Relaxed structures: Pd16Se7

In Pd16Se7, one Pd atom in 32 (6-fold site) was replaced by Mn or Pt. All runs used one cell of 46 atoms, in which the atoms and the lattice relaxed.

Pd16Se7 (I-43m), relaxed in r2SCAN:
{"group": "I-43m", "cell": {"a": 9.256}, "sites": [["Pd", "8c", 0.1246, 0.1246, 0.1246], ["Pd", "24g", 0.0798, 0.3276, 0.6724], ["Se", "6b", 0, 0, 0.5], ["Se", "8c", 0.1496, 0.1496, 0.8504]]}

Pd16Se7 (I-43m), relaxed in PBEsol:
{"group": "I-43m", "cell": {"a": 9.159}, "sites": [["Pd", "8c", 0.1228, 0.1228, 0.1228], ["Pd", "24g", 0.0816, 0.3277, 0.6723], ["Se", "6b", 0, 0, 0.5], ["Se", "8c", 0.1488, 0.1488, 0.8512]]}

Mn substituting for Pd (6-fold site) in Pd16Se7 (I-43m), 1 in 32, spin-polarized, relaxed in r2SCAN:
{"group": "R3m", "cell": {"a": 13.07, "c": 16.105}, "sites": [["Mn", "3a", 0, 0, 0.8661], ["Pd", "3a", 0, 0, 0.3762], ["Pd", "9b", 0.0796, 0.1592, 0.7418], ["Pd", "9b", 0.0831, 0.1663, 0.2462], ["Pd", "9b", 0.0837, 0.1674, 0.0472], ["Pd", "9b", 0.0854, 0.1708, 0.5383], ["Pd", "9b", 0.196, 0.3921, 0.9737], ["Pd", "9b", 0.1998, 0.3997, 0.4752], ["Pd", "18c", 0.0195, 0.3836, 0.8078], ["Pd", "18c", 0.0212, 0.3872, 0.3074], ["Se", "3a", 0, 0, 0.1524], ["Se", "3a", 0, 0, 0.6402], ["Se", "9b", 0.0061, 0.503, 0.4995], ["Se", "9b", 0.1674, 0.3349, 0.3347], ["Se", "9b", 0.1974, 0.0987, 0.9532], ["Se", "9b", 0.2016, 0.1008, 0.4482]]}

Mn substituting for Pd (6-fold site) in Pd16Se7 (I-43m), 1 in 32, spin-polarized, relaxed in PBEsol:
{"group": "R3m", "cell": {"a": 12.931, "c": 15.906}, "sites": [["Mn", "3a", 0, 0, 0.8696], ["Pd", "3a", 0, 0, 0.3778], ["Pd", "9b", 0.0789, 0.1578, 0.7435], ["Pd", "9b", 0.0821, 0.1642, 0.0457], ["Pd", "9b", 0.083, 0.166, 0.247], ["Pd", "9b", 0.084, 0.1681, 0.5369], ["Pd", "9b", 0.1955, 0.3911, 0.9739], ["Pd", "9b", 0.1996, 0.3991, 0.4759], ["Pd", "18c", 0.02, 0.3849, 0.8074], ["Pd", "18c", 0.0217, 0.3892, 0.3071], ["Se", "3a", 0, 0, 0.1526], ["Se", "3a", 0, 0, 0.6401], ["Se", "9b", 0.0055, 0.5027, 0.499], ["Se", "9b", 0.1679, 0.3359, 0.3346], ["Se", "9b", 0.1954, 0.0977, 0.953], ["Se", "9b", 0.2004, 0.1002, 0.4483]]}

Pt substituting for Pd (6-fold site) in Pd16Se7 (I-43m), 1 in 32, relaxed in r2SCAN:
{"group": "R3m", "cell": {"a": 13.068, "c": 16.075}, "sites": [["Pd", "3a", 0, 0, 0.3731], ["Pd", "9b", 0.0826, 0.1652, 0.5425], ["Pd", "9b", 0.0829, 0.1659, 0.7464], ["Pd", "9b", 0.0832, 0.1663, 0.0429], ["Pd", "9b", 0.0837, 0.1675, 0.2451], ["Pd", "9b", 0.1966, 0.3932, 0.4756], ["Pd", "9b", 0.1978, 0.3956, 0.975], ["Pd", "18c", 0.0196, 0.3862, 0.306], ["Pd", "18c", 0.02, 0.3862, 0.8061], ["Pt", "3a", 0, 0, 0.8716], ["Se", "3a", 0, 0, 0.1513], ["Se", "3a", 0, 0, 0.6502], ["Se", "9b", 0.1678, 0.3355, 0.8334], ["Se", "9b", 0.168, 0.3359, 0.3335], ["Se", "9b", 0.196, 0.098, 0.9496], ["Se", "9b", 0.1982, 0.0991, 0.4498]]}

Pt substituting for Pd (6-fold site) in Pd16Se7 (I-43m), 1 in 32, relaxed in PBEsol:
{"group": "R3m", "cell": {"a": 12.923, "c": 15.931}, "sites": [["Pd", "3a", 0, 0, 0.3743], ["Pd", "9b", 0.0809, 0.1618, 0.5422], ["Pd", "9b", 0.0813, 0.1626, 0.0426], ["Pd", "9b", 0.0834, 0.1668, 0.7467], ["Pd", "9b", 0.0835, 0.1671, 0.246], ["Pd", "9b", 0.1961, 0.3921, 0.4764], ["Pd", "9b", 0.197, 0.3941, 0.976], ["Pd", "18c", 0.0203, 0.3873, 0.3048], ["Pd", "18c", 0.0206, 0.3874, 0.805], ["Pt", "3a", 0, 0, 0.8723], ["Se", "3a", 0, 0, 0.1515], ["Se", "3a", 0, 0, 0.651], ["Se", "9b", 0.1682, 0.3365, 0.3339], ["Se", "9b", 0.1685, 0.3369, 0.8339], ["Se", "9b", 0.1954, 0.0977, 0.9499], ["Se", "9b", 0.1966, 0.0983, 0.45]]}
